Relaxed point defects in Cs2ThAs2O8 (I41/amd)

Each is one defect in a periodic cell, named by the atoms that it adds and removes. Nearby atoms may have rearranged, and its site needn't be the most stable one. Unless it was free, the lattice is the bulk crystal's, which may come from another functional.

N in place of one O atom (As8Cs8NO31Th4, charge +1), loosely relaxed in r2SCAN:
52
Lattice="-7.3667 -7.3667 0 7.3667 -7.3667 0 3.6834 -3.6834 9.2782" pbc="T T T"
O 5.003 -5.71 0.111
O 2.383 -5.583 0.114
O -4.987 -5.593 0.191
O -2.368 -5.645 0.188
Cs -0.026 -3.764 0.177
Cs 0.015 -11.114 0.294
As 3.704 -9.356 0.885
As -3.629 -9.078 0.964
N -3.66 -10.765 1.869
O 3.73 -10.72 1.866
O 3.707 -8.098 2.037
O -3.676 -7.933 2.177
Th 3.663 -5.869 2.231
Th 3.677 -12.926 2.387
O 1.351 -5.655 2.625
O -1.419 -12.834 2.698
O 1.319 -12.816 2.714
O -1.37 -5.544 2.721
O 3.27 -3.428 3.072
As -0.05 -12.855 3.709
As 0.023 -5.558 3.68
O 3.693 -11.557 4.508
O 3.683 -6.501 4.461
O 3.651 -14.182 4.554
Cs 5.538 -9.203 4.634
O 0.096 -4.221 4.721
O -0.026 -14.178 4.777
O -0.093 -11.56 4.809
Cs 1.851 -9.187 4.761
O 0.013 -6.841 4.799
Cs -1.842 -9.084 5.017
Cs 1.812 -16.457 5.088
As 3.685 -12.852 5.605
As 3.759 -5.183 5.601
O 5.06 -12.869 6.594
O 2.314 -12.814 6.608
O 2.345 -5.422 6.585
O 5.065 -5.629 6.664
Th -0.017 -12.899 6.936
Th 0.052 -5.536 6.922
O 7.309 -10.558 7.237
O -0.04 -10.597 7.355
O 0.03 -7.884 7.383
O 7.461 -7.84 7.391
As 7.38 -9.255 8.315
As 0.008 -9.252 8.394
Cs 3.738 -11.084 8.962
O 6.068 -12.945 9.12
O 8.703 -12.928 9.113
Cs 3.712 -3.742 9.121
O -1.28 -12.877 9.227
O 1.381 -12.85 9.228

N in place of one O atom (As8Cs8NO31Th4, charge +3), loosely relaxed in r2SCAN:
52
Lattice="-7.3667 -7.3667 0 7.3667 -7.3667 0 3.6834 -3.6834 9.2782" pbc="T T T"
Cs 0.027 -11.08 0.117
O 4.92 -5.655 0.067
Cs 0.027 -14.724 0.233
O -4.937 -5.593 0.177
O -2.328 -5.632 0.228
O 2.343 -5.513 0.183
Cs -0.083 -3.755 0.619
As -3.778 -9.048 0.835
As 3.816 -9.375 0.865
N -3.695 -10.734 1.829
O 3.921 -10.712 1.878
O 3.895 -8.08 1.985
O -3.954 -7.948 2.061
Th 3.693 -5.884 2.145
Th -3.661 -5.593 2.347
O 1.295 -12.86 2.662
O -1.471 -12.832 2.732
O -1.277 -5.765 2.711
O 1.497 -5.596 2.832
O -3.715 -10.654 3.06
As -0.05 -12.854 3.682
As 0.05 -5.631 3.75
Cs 1.806 -9.299 4.385
O 3.661 -14.273 4.493
O 3.703 -11.647 4.493
Cs 5.545 -9.301 4.613
O 3.714 -6.663 4.636
O -0.087 -14.151 4.788
O -0.03 -11.554 4.777
O -0.053 -4.271 4.757
O 0.128 -6.872 4.911
Cs 9.128 -9.145 5.062
Cs -1.794 -9.128 5.191
As 3.685 -12.962 5.558
As 3.671 -5.538 5.836
O 2.286 -4.874 6.395
O -2.325 -12.329 6.518
O 2.334 -12.951 6.588
O 5.008 -13.014 6.615
Th 0.1 -12.857 6.88
Th 7.259 -12.906 6.961
O 7.121 -10.55 7.275
O 7.314 -7.809 7.347
O 0.103 -10.602 7.377
O 0.079 -7.859 7.415
As 7.269 -9.209 8.288
As 0.075 -9.239 8.399
Cs 3.707 -11.033 8.918
O 8.733 -12.934 8.986
O -1.371 -12.966 9.056
O 6.106 -12.944 9.198
O 1.311 -12.847 9.214

N in place of one O atom (As8Cs8NO31Th4, atomic moments summing to 0.7 μB), loosely relaxed in r2SCAN:
52
Lattice="-7.3667 -7.3667 0 7.3667 -7.3667 0 3.6834 -3.6834 9.2782" pbc="T T T"
Cs -0.016 -11.033 0.096
O -4.99 -5.523 0.114
O -2.366 -5.519 0.123
O 2.366 -5.522 0.147
Cs 0.027 -3.656 0.096
O 4.983 -5.496 0.151
As -3.666 -9.155 0.897
As 3.68 -9.239 0.917
N -3.587 -10.585 1.929
O 3.675 -10.591 1.934
O 3.666 -7.9 1.954
O -3.678 -7.838 1.967
Th 3.691 -5.624 2.341
Th -3.678 -5.523 2.311
O -1.343 -13.015 2.665
O 1.368 -12.915 2.672
O 1.363 -5.569 2.691
O -1.347 -5.516 2.664
As 0.007 -12.935 3.684
As -0.001 -5.529 3.695
O 3.705 -14.2 4.499
O 3.694 -11.575 4.472
O 3.672 -6.846 4.521
O 3.689 -4.22 4.473
Cs -1.833 -9.204 4.623
Cs 1.852 -16.564 4.664
O -0.027 -11.598 4.728
Cs 1.836 -9.222 4.681
Cs 5.521 -9.204 4.704
O 0.031 -14.221 4.79
O -0.022 -6.827 4.787
O 0.011 -4.207 4.758
As 3.693 -12.878 5.559
As 3.68 -5.514 5.575
O 2.326 -12.861 6.56
O 5.041 -12.849 6.587
O 2.319 -5.489 6.582
O 5.035 -5.512 6.587
Th 0.002 -12.863 6.932
Th 7.36 -12.878 6.953
O 0.02 -10.527 7.272
O 7.372 -10.545 7.328
O 0.012 -7.826 7.317
O 7.35 -7.828 7.338
As 0.008 -9.192 8.32
As 7.358 -9.189 8.347
O 6.053 -12.909 9.121
O 8.681 -12.904 9.131
O -1.294 -12.807 9.089
O 1.313 -12.818 9.07
Cs 3.698 -11.045 9.244
Cs 3.666 -3.666 9.228

N in place of one O atom (As8Cs8NO31Th4, charge +2, atomic moments summing to 0.7 μB), loosely relaxed in r2SCAN:
52
Lattice="-7.3667 -7.3667 0 7.3667 -7.3667 0 3.6834 -3.6834 9.2782" pbc="T T T"
O 4.947 -5.668 0.035
O 2.332 -5.556 0.136
Cs -0.024 -11.066 0.188
O -2.324 -5.591 0.216
O -4.948 -5.537 0.161
Cs 0.069 -14.751 0.255
Cs -0.035 -3.751 0.638
As 3.804 -9.342 0.883
As -3.775 -9.171 0.902
N -3.704 -10.76 1.879
O 3.898 -10.686 1.898
O 3.841 -8.03 1.978
O -3.955 -7.905 1.983
Th 3.696 -5.774 2.136
Th -3.667 -5.611 2.334
O -1.418 -12.904 2.718
O 1.325 -12.878 2.697
O -1.304 -5.787 2.713
O 1.451 -5.664 2.794
O -3.704 -10.743 3.214
As -0.032 -12.873 3.713
As 0.033 -5.655 3.744
Cs 1.811 -9.306 4.32
O 3.663 -14.263 4.506
O 3.705 -11.639 4.499
Cs 5.523 -9.292 4.631
O 3.712 -6.639 4.623
O -0.068 -4.281 4.731
O -0.069 -14.159 4.828
O -0.01 -11.554 4.78
O 0.109 -6.888 4.913
Cs 1.794 -16.512 4.989
Cs -1.811 -9.148 5.147
As 3.681 -12.95 5.568
As 3.674 -5.471 5.781
O 2.283 -4.859 6.391
O -2.323 -12.27 6.479
O 5.015 -12.994 6.616
O 2.336 -12.926 6.602
Th 0.096 -12.851 6.954
Th 7.264 -12.9 6.963
O 7.147 -10.554 7.236
O 7.331 -7.829 7.329
O 0.092 -10.564 7.361
O 0.09 -7.835 7.403
As 7.283 -9.227 8.277
As 0.072 -9.212 8.393
O -1.344 -12.988 9.044
O 8.731 -12.92 9.009
Cs 3.681 -11.077 8.967
O 6.106 -12.957 9.184
O 1.275 -12.848 9.185

Ge in place of one As atom (As7Cs8GeO32Th4, charge +1, atomic moments summing to 1.7 μB), loosely relaxed in r2SCAN:
52
Lattice="-7.3667 -7.3667 0 7.3667 -7.3667 0 3.6834 -3.6834 9.2782" pbc="T T T"
Cs 0.014 -7.38 0.023
Cs -0.01 -3.661 0.03
O -4.99 -5.503 0.126
O -2.362 -5.506 0.141
O 2.372 -5.517 0.137
O 4.999 -5.498 0.129
As 3.686 -9.211 0.931
As -3.677 -9.211 0.979
O 3.653 -7.851 1.942
O -3.692 -10.565 1.989
O 3.702 -10.557 1.961
O -3.661 -7.848 1.973
Th -3.643 -5.519 2.302
Th 3.648 -5.535 2.303
O -1.417 -12.929 2.645
O 1.44 -12.914 2.659
O -1.337 -5.525 2.679
O 1.357 -5.52 2.706
Ge 0.012 -12.863 3.637
As -0.001 -5.523 3.718
O 3.706 -14.214 4.493
O 3.694 -11.583 4.494
O 3.679 -6.856 4.494
O 3.695 -4.227 4.491
Cs 5.509 -9.256 4.648
Cs 1.839 -9.191 4.603
Cs 1.867 -1.897 4.621
Cs -1.854 -9.182 4.673
O 0.013 -14.265 4.778
O -0.074 -11.551 4.829
O -0.013 -6.832 4.794
O -0.013 -4.214 4.793
As 3.683 -12.901 5.56
As 3.68 -5.542 5.561
O 2.256 -12.915 6.497
O 5.08 -5.549 6.537
O 4.997 -12.889 6.626
O 2.342 -5.523 6.594
Th 7.363 -12.888 6.968
Th -0.011 -12.875 7.058
O 7.36 -10.562 7.323
O 0.017 -7.852 7.302
O 7.362 -7.843 7.326
O 0.024 -10.569 7.354
As 0.013 -9.188 8.34
As 7.365 -9.207 8.336
O 6.061 -12.909 9.128
O 8.673 -12.883 9.127
O -1.297 -12.885 9.162
O 1.302 -12.906 9.155
Cs 3.675 -3.688 9.249
Cs 3.698 -14.719 9.269

Ge in place of one As atom (As7Cs8GeO32Th4, atomic moments summing to 0.8 μB), loosely relaxed in r2SCAN:
52
Lattice="-7.3667 -7.3667 0 7.3667 -7.3667 0 3.6834 -3.6834 9.2782" pbc="T T T"
Cs 0.007 -14.731 0.131
Cs 0.003 -11.055 0.12
O -4.984 -5.513 0.094
O -2.356 -5.506 0.137
O 2.362 -5.531 0.132
O 4.989 -5.534 0.109
As -3.674 -9.212 0.927
As 3.688 -9.211 0.929
O -3.683 -7.856 1.944
O 3.674 -7.854 1.948
O -3.683 -10.566 1.952
O 3.691 -10.555 1.96
Th -3.679 -5.522 2.308
Th 3.681 -5.53 2.31
O 1.447 -12.883 2.648
O -1.422 -12.907 2.654
O -1.351 -5.535 2.671
O 1.364 -5.518 2.691
Ge 0.021 -12.886 3.657
As -0.001 -5.525 3.691
O 3.691 -14.214 4.5
O 3.699 -11.586 4.505
O 3.675 -6.84 4.509
O 3.687 -4.212 4.502
Cs 1.841 -9.213 4.623
Cs 1.84 -1.855 4.638
Cs -1.845 -9.198 4.664
Cs 5.513 -9.218 4.663
O -0.025 -14.228 4.826
O -0.039 -11.564 4.841
O -0.004 -6.832 4.777
O -0.016 -4.215 4.773
As 3.688 -12.903 5.574
As 3.672 -5.523 5.577
O 2.312 -12.903 6.566
O 5.034 -12.904 6.604
O 2.312 -5.51 6.586
O 5.031 -5.532 6.594
Th -0.008 -12.89 6.964
Th -0.007 -5.527 6.952
O 0.053 -10.568 7.329
O 7.337 -10.569 7.308
O 0.045 -7.853 7.294
O 7.34 -7.854 7.319
As 0.03 -9.199 8.325
As 7.35 -9.214 8.328
O -1.311 -12.894 9.139
O 1.324 -12.905 9.139
O 6.057 -12.905 9.135
O 8.683 -12.887 9.135
Cs 3.678 -11.047 9.237
Cs 3.685 -7.373 9.25
